Relaxed point defects in Ca6Sc4Mg19 (F-43m)

Each is one defect in a periodic cell, named by the atoms that it adds and removes. Nearby atoms may have rearranged, and its site needn't be the most stable one. Unless it was free, the lattice is the bulk crystal's, which may come from another functional.

One interstitial H atom (Ca12HMg38Sc8, net moment 4.5 μB), relaxed in r2SCAN with the lattice free:
59
Lattice="-7.3627 0 7.3627 7.3627 0 7.3627 0 14.6942 0" pbc="T T T"
Ca 0.008 0.01 2.987
Mg -0.048 3.673 3.676
Mg 0.041 11.02 3.676
Ca 0.008 7.335 4.365
Mg -2.524 4.826 4.832
Sc 2.58 4.767 4.778
Sc -2.547 9.887 4.81
Mg 2.524 9.868 4.834
Mg -1.774 1.769 5.583
Mg 1.778 1.771 5.581
Mg -1.776 12.922 5.581
Mg 1.772 12.922 5.587
Ca 4.371 0.01 7.35
Mg -3.681 3.673 7.309
Ca 2.993 7.335 7.35
Mg 3.682 11.02 7.318
Ca -4.37 0.01 7.365
Mg 0.001 0.001 7.358
Mg 3.682 3.673 7.407
Ca 0.001 4.344 7.358
Ca -2.991 7.335 7.365
Ca 0.001 10.323 7.358
Mg -3.681 11.02 7.397
Mg -1.776 1.771 9.134
Mg 1.775 1.769 9.132
Mg -5.585 5.574 9.134
Mg 5.589 5.576 9.132
Mg -5.591 9.118 9.128
Mg 5.587 9.118 9.134
Mg -1.77 12.922 9.128
Mg 1.777 12.922 9.134
Mg 4.838 2.519 9.883
Sc -4.783 2.578 9.937
Sc -2.579 4.767 9.937
Mg 2.526 4.826 9.883
Mg -2.522 9.868 9.881
Sc 2.548 9.887 9.905
Mg -4.839 12.171 9.881
Sc 4.816 12.153 9.905
Ca -0.007 7.335 10.35
Mg 3.682 0.041 11.039
Mg 0.05 3.673 11.039
Mg 3.682 7.304 11.039
Mg -3.681 7.393 11.039
Mg -0.039 11.02 11.039
H 3.682 11.02 11.039
Mg -3.681 14.646 11.039
Ca -0.007 0.01 11.728
Sc -2.579 2.578 12.141
Mg 2.526 2.519 12.195
Mg -2.522 12.171 12.197
Sc 2.548 12.153 12.173
Mg -1.776 5.574 12.943
Mg 1.775 5.576 12.946
Mg -1.77 9.118 12.949
Mg 1.777 9.118 12.944
Ca 0.001 3.001 14.72
Mg 0.001 7.344 14.72
Ca 0.001 11.716 14.72
